Relaxed structures from a DFT study of HCOO adsorbed on Rh(111) precovered with 1.9 (Cp) per nm²

They can include metastable forms and reference structures, such as a clean host or a free molecule. Learned potentials proposed many of the starting structures, and made any amorphous part.

A slab (C16H16O2Rh100), relaxed in rev-vdW-DF2 with the first 50 atoms held:
134
Lattice="13.4753 0 0 -6.7377 11.67 0 0 0 22.5" pbc="T T F"
Rh 0 1.556 6
Rh 2.695 1.556 6
Rh 5.39 1.556 6
Rh 8.085 1.556 6
Rh 10.78 1.556 6
Rh -1.347 3.89 6
Rh 1.348 3.89 6
Rh 4.043 3.89 6
Rh 6.738 3.89 6
Rh 9.433 3.89 6
Rh -2.695 6.224 6
Rh 0 6.224 6
Rh 2.695 6.224 6
Rh 5.39 6.224 6
Rh 8.085 6.224 6
Rh -4.043 8.558 6
Rh -1.347 8.558 6
Rh 1.348 8.558 6
Rh 4.043 8.558 6
Rh 6.738 8.558 6
Rh -5.39 10.892 6
Rh -2.695 10.892 6
Rh 0 10.892 6
Rh 2.695 10.892 6
Rh 5.39 10.892 6
Rh 1.348 0.778 8.2
Rh 4.043 0.778 8.2
Rh 6.738 0.778 8.2
Rh 9.433 0.778 8.2
Rh 12.128 0.778 8.2
Rh 0 3.112 8.2
Rh 2.695 3.112 8.2
Rh 5.39 3.112 8.2
Rh 8.085 3.112 8.2
Rh 10.78 3.112 8.2
Rh -1.347 5.446 8.2
Rh 1.348 5.446 8.2
Rh 4.043 5.446 8.2
Rh 6.738 5.446 8.2
Rh 9.433 5.446 8.2
Rh -2.695 7.78 8.2
Rh 0 7.78 8.2
Rh 2.695 7.78 8.2
Rh 5.39 7.78 8.2
Rh 8.085 7.78 8.2
Rh -4.043 10.114 8.2
Rh -1.347 10.114 8.2
Rh 1.348 10.114 8.2
Rh 4.043 10.114 8.2
Rh 6.738 10.114 8.2
Rh 2.686 0.002 10.374
Rh 8.08 0.005 10.38
Rh 10.785 0.006 10.372
Rh 1.347 2.34 10.361
Rh 4.046 2.346 10.379
Rh 6.747 2.332 10.357
Rh 9.436 2.333 10.37
Rh 12.116 2.325 10.374
Rh 0.004 4.66 10.363
Rh 2.699 4.668 10.37
Rh 5.386 4.661 10.379
Rh 8.098 4.668 10.377
Rh 10.768 4.66 10.375
Rh -4.044 7.015 10.368
Rh -1.344 6.993 10.351
Rh 1.362 7.009 10.396
Rh 4.033 6.995 10.368
Rh 6.733 7.003 10.371
Rh -5.388 9.337 10.371
Rh -2.707 9.331 10.366
Rh 0.002 9.334 10.375
Rh 2.691 9.338 10.372
Rh 5.398 9.33 10.362
Rh -6.72 11.667 10.372
Rh -1.34 11.66 10.381
Rh 2.694 1.548 12.508
Rh 0.011 1.562 12.513
Rh 5.395 1.559 12.513
Rh -1.325 3.905 12.506
Rh 6.727 3.896 12.505
Rh -2.686 6.235 12.516
Rh -0.03 6.232 12.505
Rh 5.409 6.241 12.508
Rh 8.089 6.21 12.507
Rh -1.36 8.536 12.498
Rh 4.056 8.568 12.512
Rh -2.679 10.908 12.5
Rh 2.721 10.878 12.495
Rh 5.385 10.9 12.504
Rh 8.076 1.564 12.582
Rh 1.334 3.879 12.604
Rh 1.349 8.571 12.595
Rh 6.724 8.551 12.615
Rh -0.012 10.894 12.604
Rh 10.793 1.548 12.693
Rh 4.054 3.882 12.706
Rh 9.436 3.907 12.707
Rh 2.692 6.234 12.672
Rh -4.032 8.548 12.694
Rh -5.391 10.91 12.703
C 8.537 1.834 14.631
C 1.837 4.167 14.638
C 7.24 8.842 14.645
C 9.884 1.23 14.687
C 10.869 2.277 14.731
C 8.743 3.295 14.704
C 3.209 3.616 14.708
C 10.154 3.571 14.738
C 4.148 4.704 14.731
C 1.985 5.635 14.68
C 3.383 5.967 14.717
C 8.601 8.264 14.701
O 1.256 8.753 14.717
C -3.909 9.329 14.726
C 7.422 10.309 14.704
C -4.647 10.609 14.729
O 0.076 10.705 14.721
H 10.053 0.212 15.044
H 1.198 6.307 15.025
H 7.696 1.357 15.146
H 11.873 2.166 15.144
H 3.422 2.617 15.093
H 7.976 3.975 15.079
H 10.6 4.48 15.145
H 5.16 4.638 15.136
H 3.778 6.904 15.113
H 8.792 7.256 15.073
H -2.895 9.241 15.12
H 6.646 10.977 15.083
H -4.214 11.526 15.132
H 1.024 3.683 15.191
H 6.424 8.372 15.205
C 0.663 9.726 15.268
H 0.658 9.72 16.378

A slab (C16H16O2Rh100), relaxed in rev-vdW-DF2 with the first 50 atoms held:
134
Lattice="13.4753 0 0 -6.7377 11.67 0 0 0 22.5" pbc="T T F"
Rh 0 1.556 6
Rh 2.695 1.556 6
Rh 5.39 1.556 6
Rh 8.085 1.556 6
Rh 10.78 1.556 6
Rh -1.347 3.89 6
Rh 1.348 3.89 6
Rh 4.043 3.89 6
Rh 6.738 3.89 6
Rh 9.433 3.89 6
Rh -2.695 6.224 6
Rh 0 6.224 6
Rh 2.695 6.224 6
Rh 5.39 6.224 6
Rh 8.085 6.224 6
Rh -4.043 8.558 6
Rh -1.347 8.558 6
Rh 1.348 8.558 6
Rh 4.043 8.558 6
Rh 6.738 8.558 6
Rh -5.39 10.892 6
Rh -2.695 10.892 6
Rh 0 10.892 6
Rh 2.695 10.892 6
Rh 5.39 10.892 6
Rh 1.348 0.778 8.2
Rh 4.043 0.778 8.2
Rh 6.738 0.778 8.2
Rh 9.433 0.778 8.2
Rh 12.128 0.778 8.2
Rh 0 3.112 8.2
Rh 2.695 3.112 8.2
Rh 5.39 3.112 8.2
Rh 8.085 3.112 8.2
Rh 10.78 3.112 8.2
Rh -1.347 5.446 8.2
Rh 1.348 5.446 8.2
Rh 4.043 5.446 8.2
Rh 6.738 5.446 8.2
Rh 9.433 5.446 8.2
Rh -2.695 7.78 8.2
Rh 0 7.78 8.2
Rh 2.695 7.78 8.2
Rh 5.39 7.78 8.2
Rh 8.085 7.78 8.2
Rh -4.043 10.114 8.2
Rh -1.347 10.114 8.2
Rh 1.348 10.114 8.2
Rh 4.043 10.114 8.2
Rh 6.738 10.114 8.2
Rh -2.699 9.342 10.349
Rh 2.69 0.006 10.366
Rh 5.403 0.007 10.396
Rh 10.791 0 10.37
Rh -1.345 2.343 10.362
Rh 1.353 2.329 10.361
Rh 4.045 2.334 10.371
Rh 6.726 2.329 10.367
Rh 9.429 2.345 10.377
Rh -2.696 4.668 10.37
Rh 0.001 4.664 10.367
Rh 2.711 4.666 10.375
Rh 5.381 4.668 10.379
Rh 8.09 4.657 10.377
Rh -4.033 6.992 10.366
Rh -1.359 6.995 10.369
Rh 1.345 7.013 10.383
Rh 4.045 7.01 10.358
Rh 6.744 7.008 10.383
Rh 0.002 9.336 10.375
Rh 2.697 9.329 10.378
Rh 5.393 9.335 10.368
Rh 8.073 9.329 10.376
Rh 1.346 11.666 10.372
Rh 6.725 11.665 10.374
Rh 10.783 1.546 12.507
Rh 0.002 1.571 12.516
Rh 8.087 1.557 12.512
Rh 1.331 3.902 12.509
Rh 6.751 3.894 12.504
Rh 0.017 6.236 12.505
Rh 2.696 6.228 12.516
Rh 5.388 6.212 12.509
Rh 8.074 6.234 12.504
Rh -4.03 8.565 12.51
Rh -1.374 8.559 12.504
Rh -5.37 10.905 12.508
Rh -2.707 10.861 12.506
Rh 2.694 10.923 12.493
Rh 2.674 1.55 12.599
Rh -1.331 3.886 12.599
Rh 4.044 8.549 12.58
Rh 1.344 8.551 12.602
Rh 0.007 10.889 12.596
Rh 5.39 1.55 12.674
Rh 4.035 3.909 12.71
Rh 9.426 3.879 12.707
Rh -2.687 6.24 12.698
Rh 6.75 8.551 12.7
Rh 5.389 10.912 12.697
C 3.168 1.83 14.635
C -1.815 4.175 14.636
C 4.511 8.811 14.629
C 4.521 1.239 14.68
C 5.495 2.294 14.72
C 3.36 3.295 14.706
C 4.769 3.581 14.735
C 10.301 3.596 14.7
C 9.337 4.662 14.736
C -1.995 5.642 14.697
C -3.4 5.942 14.734
C 5.877 8.254 14.699
O 1.237 8.735 14.72
C 6.826 9.333 14.733
C 4.668 10.278 14.688
C 6.069 10.603 14.73
O 0.122 10.725 14.717
H 4.719 0.224 15.028
H 6.504 2.178 15.119
H 10.114 2.587 15.074
H 2.59 3.969 15.085
H 5.203 4.493 15.147
H 8.329 4.572 15.147
H -1.214 6.311 15.065
H -3.825 6.862 15.139
H 6.079 7.249 15.073
H 3.676 8.324 15.143
H 7.836 9.261 15.141
H 3.875 10.935 15.052
H 6.478 11.526 15.145
H 2.346 1.358 15.185
H -0.993 3.703 15.187
C 0.677 9.729 15.267
H 0.673 9.729 16.377

A slab (C16H16O2Rh100), relaxed in rev-vdW-DF2 with the first 50 atoms held:
134
Lattice="13.4753 0 0 -6.7377 11.67 0 0 0 22.5" pbc="T T F"
Rh 0 1.556 6
Rh 2.695 1.556 6
Rh 5.39 1.556 6
Rh 8.085 1.556 6
Rh 10.78 1.556 6
Rh -1.347 3.89 6
Rh 1.348 3.89 6
Rh 4.043 3.89 6
Rh 6.738 3.89 6
Rh 9.433 3.89 6
Rh -2.695 6.224 6
Rh 0 6.224 6
Rh 2.695 6.224 6
Rh 5.39 6.224 6
Rh 8.085 6.224 6
Rh -4.043 8.558 6
Rh -1.347 8.558 6
Rh 1.348 8.558 6
Rh 4.043 8.558 6
Rh 6.738 8.558 6
Rh -5.39 10.892 6
Rh -2.695 10.892 6
Rh 0 10.892 6
Rh 2.695 10.892 6
Rh 5.39 10.892 6
Rh 1.348 0.778 8.2
Rh 4.043 0.778 8.2
Rh 6.738 0.778 8.2
Rh 9.433 0.778 8.2
Rh 12.128 0.778 8.2
Rh 0 3.112 8.2
Rh 2.695 3.112 8.2
Rh 5.39 3.112 8.2
Rh 8.085 3.112 8.2
Rh 10.78 3.112 8.2
Rh -1.347 5.446 8.2
Rh 1.348 5.446 8.2
Rh 4.043 5.446 8.2
Rh 6.738 5.446 8.2
Rh 9.433 5.446 8.2
Rh -2.695 7.78 8.2
Rh 0 7.78 8.2
Rh 2.695 7.78 8.2
Rh 5.39 7.78 8.2
Rh 8.085 7.78 8.2
Rh -4.043 10.114 8.2
Rh -1.347 10.114 8.2
Rh 1.348 10.114 8.2
Rh 4.043 10.114 8.2
Rh 6.738 10.114 8.2
Rh 1.346 6.994 10.348
Rh 2.694 0.001 10.365
Rh 5.401 0.006 10.389
Rh 10.794 0.005 10.374
Rh 1.352 2.329 10.361
Rh 4.045 2.334 10.37
Rh 6.723 2.328 10.37
Rh 9.428 2.345 10.377
Rh -1.348 2.35 10.372
Rh -2.694 4.669 10.369
Rh -0.006 4.658 10.374
Rh 2.712 4.659 10.374
Rh 5.382 4.669 10.379
Rh 8.089 4.655 10.378
Rh -4.037 6.996 10.357
Rh -1.353 7.008 10.389
Rh 4.049 7.008 10.358
Rh 6.744 7.01 10.382
Rh -2.687 9.335 10.372
Rh 0.001 9.335 10.374
Rh 2.707 9.333 10.353
Rh 5.395 9.337 10.37
Rh 8.076 9.329 10.376
Rh 1.341 11.664 10.383
Rh 6.724 11.668 10.372
Rh 10.778 1.544 12.505
Rh 0.004 1.566 12.512
Rh 8.084 1.553 12.515
Rh 1.337 3.902 12.507
Rh 6.752 3.896 12.507
Rh 0.037 6.235 12.503
Rh 2.698 6.234 12.518
Rh 5.385 6.214 12.509
Rh 8.073 6.234 12.508
Rh 1.372 8.537 12.497
Rh -4.044 8.554 12.511
Rh -5.376 10.908 12.505
Rh -2.72 10.872 12.497
Rh 2.684 10.904 12.501
Rh 2.668 1.556 12.597
Rh -2.701 6.236 12.579
Rh -1.345 8.56 12.602
Rh 4.029 8.55 12.6
Rh 0.02 10.883 12.6
Rh 5.386 1.549 12.678
Rh -1.331 3.893 12.695
Rh 4.04 3.909 12.709
Rh 9.42 3.886 12.708
Rh 6.747 8.549 12.702
Rh 5.382 10.91 12.7
C 3.127 1.875 14.635
C -2.687 5.715 14.629
C 4.516 8.831 14.639
C 4.457 1.241 14.681
C 5.469 2.258 14.727
C 3.368 3.333 14.706
C -1.939 3.463 14.736
C 10.057 3.458 14.742
C 4.786 3.569 14.738
C -1.504 4.833 14.69
C 9.613 4.825 14.701
C 5.879 8.261 14.703
O -1.199 8.701 14.719
C 6.837 9.332 14.734
C 4.686 10.298 14.697
O 0.005 10.64 14.719
C 6.09 10.608 14.731
H 4.607 0.219 15.026
H -0.536 5.185 15.049
H 6.47 2.108 15.137
H -1.353 2.641 15.149
H 2.623 4.033 15.088
H 5.254 4.468 15.142
H 8.644 5.166 15.069
H -2.675 6.683 15.142
H 6.074 7.255 15.078
H 7.848 9.248 15.137
H 3.899 10.959 15.065
H 6.512 11.528 15.139
H 2.289 1.43 15.183
H 9.481 2.63 15.157
H 3.694 8.352 15.182
C -0.561 9.648 15.266
H -0.495 9.607 16.373

A slab (C16H16O2Rh100), relaxed in rev-vdW-DF2 with the first 50 atoms held:
134
Lattice="13.4753 0 0 -6.7377 11.67 0 0 0 22.5" pbc="T T F"
Rh 0 1.556 6
Rh 2.695 1.556 6
Rh 5.39 1.556 6
Rh 8.085 1.556 6
Rh 10.78 1.556 6
Rh -1.347 3.89 6
Rh 1.348 3.89 6
Rh 4.043 3.89 6
Rh 6.738 3.89 6
Rh 9.433 3.89 6
Rh -2.695 6.224 6
Rh 0 6.224 6
Rh 2.695 6.224 6
Rh 5.39 6.224 6
Rh 8.085 6.224 6
Rh -4.043 8.558 6
Rh -1.347 8.558 6
Rh 1.348 8.558 6
Rh 4.043 8.558 6
Rh 6.738 8.558 6
Rh -5.39 10.892 6
Rh -2.695 10.892 6
Rh 0 10.892 6
Rh 2.695 10.892 6
Rh 5.39 10.892 6
Rh 1.348 0.778 8.2
Rh 4.043 0.778 8.2
Rh 6.738 0.778 8.2
Rh 9.433 0.778 8.2
Rh 12.128 0.778 8.2
Rh 0 3.112 8.2
Rh 2.695 3.112 8.2
Rh 5.39 3.112 8.2
Rh 8.085 3.112 8.2
Rh 10.78 3.112 8.2
Rh -1.347 5.446 8.2
Rh 1.348 5.446 8.2
Rh 4.043 5.446 8.2
Rh 6.738 5.446 8.2
Rh 9.433 5.446 8.2
Rh -2.695 7.78 8.2
Rh 0 7.78 8.2
Rh 2.695 7.78 8.2
Rh 5.39 7.78 8.2
Rh 8.085 7.78 8.2
Rh -4.043 10.114 8.2
Rh -1.347 10.114 8.2
Rh 1.348 10.114 8.2
Rh 4.043 10.114 8.2
Rh 6.738 10.114 8.2
Rh 8.089 4.663 10.344
Rh 5.389 9.339 10.343
Rh 0.012 0.003 10.372
Rh 2.697 0.004 10.375
Rh 10.772 -0.001 10.373
Rh -1.35 2.341 10.384
Rh 1.354 2.338 10.377
Rh 4.04 2.336 10.396
Rh 6.742 2.318 10.373
Rh 9.421 2.323 10.368
Rh -2.679 4.656 10.368
Rh 0 4.668 10.372
Rh 2.694 4.654 10.381
Rh 5.384 4.659 10.379
Rh -4.036 7.01 10.359
Rh -1.331 7.002 10.372
Rh 1.339 7.002 10.374
Rh 4.042 6.992 10.368
Rh 6.722 6.996 10.378
Rh -0.002 9.348 10.361
Rh 2.692 9.349 10.374
Rh -5.391 9.353 10.371
Rh -2.692 9.355 10.374
Rh -1.351 11.664 10.389
Rh 1.348 11.667 10.372
Rh -0.034 1.537 12.499
Rh 5.399 1.579 12.495
Rh 10.788 1.565 12.505
Rh 6.769 3.9 12.502
Rh 9.418 3.905 12.511
Rh -2.727 6.239 12.505
Rh 8.091 6.224 12.515
Rh 2.699 6.257 12.494
Rh -4.05 8.525 12.504
Rh 1.347 8.549 12.506
Rh -1.344 8.565 12.512
Rh 4.054 8.562 12.513
Rh 6.724 8.551 12.515
Rh 5.389 10.865 12.511
Rh 2.686 1.556 12.587
Rh 1.339 3.897 12.581
Rh 4.047 3.896 12.6
Rh 5.398 6.23 12.607
Rh 0.005 10.88 12.605
Rh 8.088 1.575 12.704
Rh -1.366 3.885 12.703
Rh -0.005 6.251 12.692
Rh -5.419 10.877 12.698
Rh -2.694 10.879 12.694
Rh 2.715 10.877 12.695
C 2.662 0.994 14.63
C 0.864 4.187 14.628
C 0.525 11.169 14.642
C 1.485 0.102 14.696
C 3.841 0.11 14.688
C 7.443 0.969 14.703
C 8.85 1.268 14.727
C -0.498 3.615 14.7
O 4.162 4.05 14.721
C -1.458 4.686 14.731
C 0.691 5.653 14.686
C -0.713 5.962 14.725
O 5.267 6.047 14.716
C -4.808 10.404 14.73
C -3.33 10.41 14.726
C 1.885 10.593 14.7
C 2.849 11.658 14.725
H 0.514 0.433 15.069
H 4.795 0.463 15.074
H 6.679 1.648 15.088
H 9.275 2.188 15.13
H -0.692 2.612 15.084
H -2.467 4.606 15.137
H 1.477 6.317 15.053
H -1.135 6.883 15.129
H -5.388 9.572 15.131
H -2.747 9.583 15.135
H 2.078 9.586 15.072
H 3.862 11.564 15.118
H 2.685 1.943 15.175
H 1.697 3.728 15.168
H -0.278 10.688 15.213
C 4.722 5.05 15.266
H 4.731 5.047 16.376
